Relaxed surfaces of Co2Al5 (P63/mmc)

Miller indices refer to the conventional cell with roughly a = 7.7 Å, c = 7.5 Å. A slab's termination, or an adsorbate's site, needn't be the most stable one. Unless it was free, the lattice is the bulk crystal's, which may come from another functional.

A (10-11) slab (60 Al and 24 Co atoms), relaxed in r2SCAN with the first 33 atoms held:
84
Lattice="7.6131 0 0 3.8066 10.0008 0 0 0 28.6379" pbc="T T F"
Co 1.45 0.862 11.357
Co 6.164 0.862 11.357
Al 3.807 8.661 11.713
Al 7.613 2.827 11.967
Al 7.613 6.994 12.222
Co 6.164 4.792 12.578
Co 9.063 4.792 12.578
Al 3.807 4.517 12.891
Al 6.073 9.379 13.049
Al 9.153 9.379 13.049
Al 2.214 2.329 13.231
Al 5.4 2.329 13.231
Al 7.613 0.797 13.587
Al 5.4 6.842 13.788
Al 9.827 6.842 13.788
Co 3.807 8.517 14.033
Al 7.613 5.654 14.446
Co 7.613 8.171 14.427
Co 7.613 3.137 14.465
Co 3.807 2.792 14.859
Al 2.214 4.467 15.105
Al 5.4 4.467 15.105
Al 3.807 0.51 15.305
Al 5.4 8.979 15.662
Al 9.827 8.979 15.662
Al 1.54 1.929 15.843
Al 6.073 1.929 15.843
Al 3.807 6.791 16.001
Co 6.164 6.516 16.315
Co 9.063 6.516 16.315
Al 7.613 4.314 16.67
Al 7.613 8.481 16.925
Al 3.807 2.648 17.179
Al 3.807 7.494 7.023
Al 7.613 0.81 7.124
Al 7.613 8.926 7.799
Co 5.245 9.076 7.857
Co 9.981 9.076 7.857
Al 1.613 3.822 8.145
Al 6 3.822 8.145
Al 6.014 6.663 8.172
Al 9.213 6.663 8.172
Al 2.241 1.212 8.628
Al 5.372 1.212 8.628
Al 3.807 5.193 8.776
Co 3.807 2.919 9.012
Co 7.613 2.542 9.42
Al 7.613 0.051 9.556
Co 3.807 7.455 9.553
Co 7.613 7.132 9.862
Al 6.046 8.834 10.14
Al 9.181 8.834 10.14
Al 7.613 4.846 10.327
Al 2.221 3.295 10.698
Al 5.392 3.295 10.698
Al 5.377 6.284 10.883
Al 9.849 6.284 10.883
Al 3.807 1.146 10.964
Co 2.348 0.428 17.513
Co 5.265 0.428 17.513
Al 7.613 0.152 17.941
Al 2.243 5.022 18
Al 5.37 5.022 18
Al 5.396 8.007 18.215
Al 9.83 8.007 18.215
Al 7.613 6.451 18.594
Al 1.55 2.448 18.71
Al 6.063 2.448 18.71
Co 7.613 4.159 19.014
Al 3.807 1.221 19.296
Co 3.807 3.854 19.411
Co 7.613 8.778 19.468
Co 3.807 8.407 19.913
Al 3.807 6.124 20.119
Al 1.554 0.14 20.299
Al 6.059 0.14 20.299
Al 5.937 4.631 20.677
Al 9.29 4.631 20.677
Al 6.014 7.495 20.767
Al 9.213 7.495 20.767
Co 2.431 2.301 20.944
Co 5.183 2.301 20.944
Al 7.613 2.456 21.08
Al 3.807 0.529 21.773

A (21-32) slab (100 Al and 40 Co atoms), relaxed in r2SCAN:
140
Lattice="10.7007 0 0 0.1321 16.9814 0 0 0 25.171" pbc="T T F"
Al 9.267 14.039 7.188
Al 1.335 13.05 7.298
Al 8.055 1.099 7.776
Co 6.007 11.332 7.836
Al 5.09 9.238 7.962
Al 7.947 10.014 8.101
Al 3.625 11.677 8.073
Co 9.419 16.149 8.112
Al 1.964 6.446 8.151
Al 5.251 5.048 8.296
Al 9.931 11.756 8.292
Al 0.029 1.109 8.448
Al 10.506 9.128 8.375
Al 5.363 13.603 8.387
Al 9.074 3.429 8.495
Co 3.001 14.256 8.468
Al 3.224 16.685 8.531
Co 6.683 2.892 8.584
Al 7.29 15.423 8.59
Co 4.141 7.188 8.686
Co 1.4 11.073 8.733
Al 0.872 15.45 8.664
Al 5.557 0.841 8.843
Co 7.795 12.741 8.768
Al 6.639 7.267 9.004
Al 2.45 8.966 8.986
Al 9.283 6.369 9.202
Co 3.088 4.788 9.42
Co 5.137 15.664 9.736
Al 9.405 14.145 9.859
Al 2.324 2.567 9.974
Co 6.738 9.439 10.033
Al 1.45 13.061 9.988
Al 7.186 4.856 10.113
Al 5.602 11.429 10.056
Al 4.946 3.275 10.156
Al 0.819 5.037 10.169
Co 0.381 7.677 10.207
Al 9.556 16.737 10.349
Co 1.315 0.423 10.431
Al 7.727 2.156 10.483
Al 2.69 6.867 10.599
Al 8.347 11.363 10.595
Co 4.047 13.151 10.615
Al 2.685 15.256 10.59
Co 9.372 4.276 10.664
Al 4.636 8.586 10.672
Al 0.417 10.282 10.733
Al 6.657 13.808 10.733
Co 5.081 5.963 10.784
Al 8.871 8.731 10.768
Al 2.971 11.021 10.828
Al 3.828 0.481 11.093
Al 10.364 2.182 11.137
Al 6.801 16.453 11.33
Co 0.398 14.835 11.386
Al 3.023 4.604 11.849
Al 6.775 7.302 11.755
Al 9.553 6.296 11.879
Co 2.41 8.946 11.866
Co 4.052 2.531 12.184
Co 8.366 0.843 12.347
Al 6.823 9.975 12.339
Al 4.656 15.082 12.263
Al 10.51 12.739 12.373
Al 2.42 13.453 12.475
Al 8.933 15.206 12.537
Al 0 0 12.586
Al 1.9 1.775 12.634
Al 5.659 4.513 12.552
Co 1.392 6.374 12.587
Al 0.066 8.491 12.586
Co 9.441 10.607 12.584
Al 5.174 12.469 12.619
Al 8.413 3.528 12.696
Al 0.323 4.242 12.798
Al 4.01 7.006 12.832
Co 2.467 16.139 12.824
Al 6.177 1.899 12.908
Co 6.781 14.45 12.987
Co 8.423 8.036 13.305
Al 1.28 10.685 13.292
Al 7.809 12.378 13.322
Al 4.057 9.68 13.416
Al 4.032 0.528 13.841
Co 10.434 2.146 13.785
Al 0.469 14.799 14.034
Al 7.005 16.501 14.078
Al 7.862 5.96 14.343
Al 4.176 3.173 14.438
Al 10.416 6.699 14.438
Al 1.962 8.25 14.403
Co 5.752 11.018 14.387
Al 6.197 8.395 14.499
Co 1.461 12.705 14.507
Al 8.148 1.726 14.581
Co 6.786 3.83 14.557
Al 2.486 5.619 14.576
Al 8.143 10.115 14.572
Al 3.106 14.826 14.688
Co 9.518 16.559 14.74
Al 1.277 0.244 14.822
Co 10.452 9.304 14.964
Al 10.014 11.944 15.002
Al 5.887 13.706 15.015
Al 5.231 5.552 15.115
Co 4.095 7.543 15.138
Al 3.647 12.125 15.058
Al 9.383 3.92 15.183
Al 8.508 14.415 15.197
Al 1.428 2.836 15.312
Co 5.696 1.317 15.435
Co 7.745 12.193 15.751
Al 1.55 10.613 15.969
Al 8.383 8.015 16.185
Al 4.193 9.715 16.167
Al 5.275 16.14 16.328
Co 3.038 4.241 16.403
Co 9.433 5.908 16.438
Al 9.961 1.531 16.507
Co 6.692 9.793 16.485
Al 7.609 0.297 16.64
Al 3.542 1.558 16.581
Co 4.15 14.09 16.587
Co 7.831 2.726 16.703
Al 1.759 13.553 16.676
Al 10.804 15.872 16.723
Al 5.47 3.378 16.784
Al 0.327 7.854 16.796
Al 0.902 5.226 16.879
Al 5.582 11.933 16.875
Al 8.869 10.536 17.02
Co 1.414 0.832 17.059
Al 7.207 5.304 17.098
Al 2.886 6.968 17.07
Al 5.742 7.743 17.209
Co 4.826 5.649 17.335
Al 2.777 15.882 17.395
Al 9.497 3.932 17.873
Al 1.566 2.942 17.983

A (21-30) slab (100 Al and 40 Co atoms), relaxed in r2SCAN with the first 70 atoms held:
140
Lattice="7.5197 0 0 0 20.1425 0 0 0 28.9332" pbc="T T F"
Al 0.459 18.469 11.289
Al 3.301 18.469 11.289
Co 1.88 0.548 11.639
Co 5.64 8.632 11.559
Al 5.64 16.683 11.578
Al 1.88 6.886 11.895
Co 1.88 14.045 11.994
Co 5.64 19.047 11.955
Al 5.64 6.062 12.054
Co 5.64 12.401 12.31
Co 1.88 4.316 12.39
Al 1.88 16.408 12.371
Al 0.459 2.51 12.738
Al 3.301 2.51 12.738
Al 4.218 14.622 12.661
Al 7.061 14.622 12.661
Co 5.64 1.644 12.904
Al 1.88 9.797 12.903
Al 0.459 12.112 13.144
Al 3.301 12.112 13.144
Al 0 0 13.221
Al 3.76 0 13.221
Al 4.218 8.03 13.297
Al 7.061 8.03 13.297
Al 5.64 10.346 13.538
Co 1.88 18.499 13.537
Al 4.218 17.633 13.704
Al 7.061 17.633 13.704
Al 0.459 5.52 13.78
Al 3.301 5.52 13.78
Al 5.64 3.734 14.07
Co 1.88 7.742 14.131
Co 5.64 15.826 14.051
Co 5.64 6.098 14.447
Al 1.88 14.08 14.387
Co 1.88 1.096 14.486
Al 5.64 13.256 14.546
Co 5.64 19.595 14.802
Al 1.88 3.46 14.863
Co 1.88 11.51 14.882
Al 4.218 1.673 15.153
Al 7.061 1.673 15.153
Al 0.459 9.704 15.23
Al 3.301 9.704 15.23
Co 5.64 8.837 15.396
Al 1.88 16.99 15.395
Al 0.459 19.306 15.636
Al 3.301 19.306 15.636
Al 0 7.194 15.713
Al 3.76 7.194 15.713
Al 4.218 15.224 15.789
Al 7.061 15.224 15.789
Co 1.88 5.55 16.029
Al 5.64 17.54 16.03
Al 4.218 4.684 16.196
Al 7.061 4.684 16.196
Al 0.459 12.714 16.272
Al 3.301 12.714 16.272
Co 5.64 2.877 16.543
Al 5.64 10.928 16.562
Co 1.88 14.935 16.623
Al 1.88 1.131 16.879
Co 5.64 13.292 16.939
Al 5.64 0.307 17.038
Co 1.88 8.29 16.978
Co 5.64 6.646 17.294
Al 1.88 10.653 17.355
Co 1.88 18.704 17.374
Al 4.218 8.867 17.645
Al 7.061 8.867 17.645
Co 1.88 19.685 7.294
Al 1.88 1.876 7.538
Al 4.162 0.218 7.627
Al 7.118 0.218 7.627
Co 5.64 18.273 7.568
Al 0.372 17.799 8.133
Al 3.388 17.799 8.133
Al 4.165 3.178 8.628
Al 7.115 3.178 8.628
Co 1.88 3.912 8.68
Al 5.64 16.171 8.662
Co 5.64 1.416 9.003
Al 1.88 19.814 9.505
Co 1.88 6.907 9.681
Al 5.64 19.046 9.651
Co 1.88 17.29 9.82
Co 5.64 5.201 9.873
Al 1.88 9.229 9.989
Al 4.177 7.5 10.125
Al 7.102 7.5 10.125
Al 0.421 15.499 10.161
Al 3.339 15.499 10.161
Al 1.88 2.574 10.476
Al 0.459 4.967 10.459
Al 3.301 4.967 10.459
Co 5.64 14.638 10.471
Al 0 12.941 10.638
Al 3.76 12.941 10.638
Al 4.227 0.857 10.808
Al 7.052 0.857 10.808
Al 5.64 3.168 11.023
Co 1.88 11.303 11.123
Al 4.174 10.391 11.156
Al 7.105 10.391 11.156
Co 5.64 16.055 17.82
Al 0.409 16.958 17.784
Al 3.351 16.958 17.784
Al 1.88 4.032 17.948
Al 0.463 6.328 18.127
Al 3.297 6.328 18.127
Al 4.207 2.287 18.276
Al 7.073 2.287 18.276
Al 3.764 14.4 18.295
Al 7.516 14.4 18.295
Al 5.64 4.596 18.492
Co 1.88 12.692 18.472
Al 4.181 11.834 18.775
Al 7.098 11.834 18.775
Al 0.435 19.835 18.808
Al 3.325 19.835 18.808
Al 5.64 18.15 18.965
Co 5.64 10.041 19.117
Co 1.88 1.961 19.2
Al 1.88 8.271 19.278
Co 5.64 0.358 19.368
Al 5.64 7.502 19.43
Co 1.88 5.796 19.942
Co 5.64 3.121 20.312
Al 0.434 3.993 20.318
Al 3.326 3.993 20.318
Al 1.88 11.124 20.266
Al 3.921 1.449 20.677
Al 7.359 1.449 20.677
Al 4.143 9.5 20.808
Al 7.137 9.5 20.808
Al 0.383 6.931 21.31
Al 3.377 6.931 21.31
Al 5.64 5.237 21.39
Co 1.88 9.015 21.365
Co 5.64 7.591 21.644

A (10-10) slab (40 Al and 16 Co atoms), relaxed in r2SCAN with the first 22 atoms held:
56
Lattice="7.5197 0 0 0 7.6131 0 0 0 26.7868" pbc="T T F"
Al 4.218 3.807 11.047
Al 7.061 3.807 11.047
Co 1.88 0 11.405
Co 1.88 3.807 11.929
Al 0.459 1.593 12.325
Al 3.301 1.593 12.325
Al 0.459 6.02 12.325
Al 3.301 6.02 12.325
Co 5.64 2.357 12.766
Co 5.64 5.256 12.766
Al 5.64 0 13.184
Al 0 3.807 13.603
Al 3.76 3.807 13.603
Al 1.88 0 14.023
Co 1.88 2.357 14.44
Co 1.88 5.256 14.44
Al 4.218 1.593 14.881
Al 7.061 1.593 14.881
Al 4.218 6.02 14.881
Al 7.061 6.02 14.881
Co 5.64 3.807 15.277
Co 5.64 0 15.801
Al 0.176 0 7.017
Al 3.584 0 7.017
Al 1.88 3.807 7.543
Co 1.88 1.461 7.92
Co 1.88 6.152 7.92
Al 4.186 2.275 8.189
Al 7.093 2.275 8.189
Al 4.186 5.338 8.189
Al 7.093 5.338 8.189
Co 5.64 0 8.575
Co 5.64 3.807 9.16
Al 0.451 0 9.565
Al 3.309 0 9.565
Al 1.88 2.274 10.118
Al 1.88 5.339 10.118
Al 5.64 1.562 10.449
Al 5.64 6.051 10.449
Al 0.476 3.807 16.171
Al 3.284 3.807 16.171
Al 1.88 1.543 16.705
Al 1.88 6.071 16.705
Al 5.64 2.276 17.037
Al 5.64 5.337 17.037
Al 4.2 0 17.788
Al 7.08 0 17.788
Co 1.88 3.807 18.062
Co 1.88 0 18.456
Al 0.408 2.255 18.988
Al 3.352 2.255 18.988
Al 0.408 5.358 18.988
Al 3.352 5.358 18.988
Co 5.64 1.526 19.15
Co 5.64 6.087 19.15
Al 5.64 3.807 19.622

A (10-12) slab (80 Al and 32 Co atoms), relaxed in r2SCAN:
112
Lattice="7.6131 0 0 0 15.1798 0 0 0 27.0214" pbc="T T F"
Al 3.807 0.515 7.015
Al 0 2.347 7.212
Co 2.329 2.292 7.584
Co 5.284 2.292 7.584
Al 1.422 4.645 7.624
Al 6.191 4.645 7.624
Al 3.807 6.267 7.779
Co 3.807 8.55 7.972
Co 0 9.154 8.034
Al 1.476 0.239 8.378
Al 6.137 0.239 8.378
Al 1.527 7.429 8.475
Al 6.086 7.429 8.475
Al 0 11.476 8.529
Al 2.145 12.849 8.541
Al 5.468 12.849 8.541
Al 3.807 3.866 8.624
Al 2.245 10.076 8.769
Al 5.368 10.076 8.769
Co 3.807 14.335 9.006
Co 0 13.793 9.412
Al 3.807 1.429 9.558
Al 1.582 2.994 9.712
Al 6.031 2.994 9.712
Co 2.387 5.532 9.856
Co 5.226 5.532 9.856
Al 0 5.207 9.983
Al 3.807 7.718 10.112
Al 0 9.493 10.284
Al 3.807 11.986 10.475
Co 1.45 11.664 10.662
Co 6.163 11.664 10.662
Al 2.256 14.248 10.838
Al 5.357 14.248 10.838
Al 0 0.582 11.004
Co 3.807 3.355 11.096
Co 0 2.874 11.385
Al 1.584 7.087 11.593
Al 6.029 7.087 11.593
Al 2.27 9.71 11.773
Al 5.343 9.71 11.773
Al 3.807 5.762 11.876
Al 0 13.321 11.864
Al 2.263 1.764 12.022
Al 5.351 1.764 12.022
Al 1.583 4.419 12.099
Al 6.03 4.419 12.099
Co 0 8.576 12.412
Co 3.807 8.118 12.666
Al 0 10.871 12.767
Al 2.217 12.443 12.909
Al 5.396 12.443 12.909
Co 1.45 14.963 13.098
Co 6.163 14.963 13.098
Al 3.807 14.603 13.326
Al 0 1.968 13.499
Al 3.807 3.76 13.522
Al 0 6.304 13.696
Co 2.356 5.945 13.923
Co 5.257 5.945 13.923
Al 1.59 8.465 14.112
Al 6.023 8.465 14.112
Al 3.807 10.036 14.254
Co 0 12.789 14.355
Co 3.807 12.331 14.609
Al 2.223 1.308 14.922
Al 5.39 1.308 14.922
Al 1.544 3.963 15
Al 6.069 3.963 15
Al 0 15.145 15.145
Al 3.807 7.586 15.157
Al 1.536 11.197 15.249
Al 6.077 11.197 15.249
Al 2.223 13.82 15.429
Al 5.39 13.82 15.429
Co 3.807 2.853 15.636
Co 0 2.372 15.925
Al 3.807 5.145 16.017
Al 1.551 6.659 16.183
Al 6.062 6.659 16.183
Co 2.356 9.243 16.359
Co 5.257 9.243 16.359
Al 0 8.921 16.546
Al 3.807 11.414 16.737
Al 0 13.189 16.91
Al 3.807 0.52 17.038
Co 1.419 0.195 17.165
Co 6.194 0.195 17.165
Al 2.225 2.733 17.309
Al 5.388 2.733 17.309
Al 0 4.298 17.463
Co 3.807 7.114 17.609
Co 0 6.572 18.015
Al 1.562 10.831 18.252
Al 6.051 10.831 18.252
Al 0 1.861 18.397
Al 1.661 8.058 18.48
Al 5.952 8.058 18.48
Al 3.807 9.431 18.493
Al 2.28 13.478 18.546
Al 5.333 13.478 18.546
Al 2.33 5.489 18.643
Al 5.283 5.489 18.643
Co 3.807 11.753 18.988
Co 0 12.357 19.049
Al 0 14.64 19.243
Al 2.385 1.083 19.397
Al 5.228 1.083 19.397
Co 1.477 3.435 19.437
Co 6.136 3.435 19.437
Al 3.807 3.381 19.809
Al 0 5.212 20.006

A (10-13) slab (100 Al and 40 Co atoms), relaxed in r2SCAN with the first 51 atoms held:
140
Lattice="7.6131 0 0 3.8066 21.1607 0 0 0 26.694" pbc="T T F"
Al 1.593 8.531 11.293
Al 6.02 8.531 11.293
Co 6.164 15.112 11.292
Co 9.063 15.112 11.292
Al 3.807 14.722 11.441
Al 1.54 3.946 11.515
Al 6.073 3.946 11.515
Al 3.807 10.051 11.696
Co 3.807 2.722 11.98
Al 7.613 17.224 12.01
Co 7.613 2.233 12.166
Al 3.807 7.499 12.176
Co 7.613 12.765 12.185
Al 3.807 18.935 12.341
Co 3.807 12.276 12.371
Al 3.807 4.947 12.655
Al 6.073 11.052 12.836
Al 9.153 11.052 12.836
Al 3.807 0.276 12.91
Al 1.593 6.467 13.058
Al 6.02 6.467 13.058
Co 5.256 21.046 13.059
Co 9.97 21.046 13.059
Al 7.613 14.998 13.347
Al 5.4 16.355 13.322
Al 9.827 16.355 13.322
Al 5.4 13.64 13.372
Al 9.827 13.64 13.372
Al 2.214 2.368 13.636
Al 5.4 2.368 13.636
Co 2.357 8.949 13.635
Co 5.256 8.949 13.635
Al 7.613 8.559 13.784
Al 6.073 18.943 13.858
Al 9.153 18.943 13.858
Al 7.613 3.888 14.039
Co 3.807 17.72 14.323
Al 3.807 11.061 14.353
Al 7.613 1.336 14.518
Co 3.807 6.602 14.528
Co 7.613 17.231 14.509
Co 7.613 6.113 14.714
Al 7.613 12.772 14.684
Al 3.807 19.945 14.998
Al 2.267 4.889 15.179
Al 5.347 4.889 15.179
Al 3.807 15.274 15.253
Al 2.214 0.305 15.401
Al 5.4 0.305 15.401
Co 6.164 14.884 15.402
Co 9.063 14.884 15.402
Al 7.613 1.163 7.173
Co 7.613 3.374 7.624
Al 3.807 19.852 7.598
Co 3.807 3.975 7.74
Al 7.613 10.566 7.743
Al 2.289 2.215 7.951
Al 5.324 2.215 7.951
Al 3.807 12.347 8.208
Al 1.566 4.777 8.611
Al 6.047 4.777 8.611
Al 3.807 6.192 8.59
Co 6.136 12.246 8.555
Co 9.091 12.246 8.555
Al 5.935 18.982 8.568
Al 9.291 18.982 8.568
Al 1.653 7.533 8.795
Al 5.96 7.533 8.795
Al 5.217 14.573 8.947
Al 10.009 14.573 8.947
Co 1.428 0.132 8.979
Co 6.185 0.132 8.979
Al 2.326 10.095 9.049
Al 5.287 10.095 9.049
Al 7.613 21.045 9.045
Co 7.613 8.925 9.512
Al 7.613 16.178 9.47
Al 7.613 2.275 9.633
Co 3.807 8.339 9.823
Al 7.613 13.659 9.797
Co 3.807 18.956 9.866
Al 3.807 3.969 10.017
Co 7.613 18.402 9.953
Al 7.613 11.098 10.376
Al 5.287 17.171 10.444
Al 9.939 17.171 10.444
Al 7.613 6.394 10.585
Co 2.359 6.054 10.734
Co 5.254 6.054 10.734
Al 5.398 12.633 10.756
Al 9.828 12.633 10.756
Al 7.613 0.009 10.999
Al 2.21 1.374 10.97
Al 5.403 1.374 10.97
Al 6.074 19.811 11.082
Al 9.153 19.811 11.082
Al 3.807 8.827 15.642
Al 6.078 10.208 15.626
Al 9.148 10.208 15.626
Al 1.581 7.473 15.711
Al 6.032 7.473 15.711
Al 5.402 17.375 15.934
Al 9.825 17.375 15.934
Co 1.445 2.799 15.969
Co 6.168 2.799 15.969
Al 3.807 2.469 16.115
Al 2.329 12.816 16.294
Al 5.285 12.816 16.294
Al 7.613 18.912 16.321
Al 7.613 4.905 16.686
Co 3.807 11.01 16.751
Co 7.613 0.525 16.878
Co 7.613 11.545 16.891
Al 7.613 16.34 16.897
Al 3.807 6.603 17.011
Al 7.613 13.803 17.227
Co 7.613 21.093 17.185
Co 2.365 8.728 17.605
Co 5.249 8.728 17.605
Al 5.211 15.453 17.738
Al 10.015 15.453 17.738
Al 5.289 19.929 17.657
Al 9.937 19.929 17.657
Al 7.613 9.054 17.756
Al 2.153 1.344 17.899
Al 5.46 1.344 17.899
Al 7.613 2.704 18.126
Al 2.256 4.156 18.138
Al 5.357 4.156 18.138
Co 6.138 17.766 18.136
Co 9.088 17.766 18.136
Al 5.692 10.945 18.195
Al 9.534 10.945 18.195
Al 3.807 17.675 18.482
Al 1.504 6.748 18.735
Al 6.109 6.748 18.735
Co 7.613 4.945 18.961
Al 7.613 19.45 18.953
Co 3.807 5.686 19.071
Al 3.807 8.048 19.338
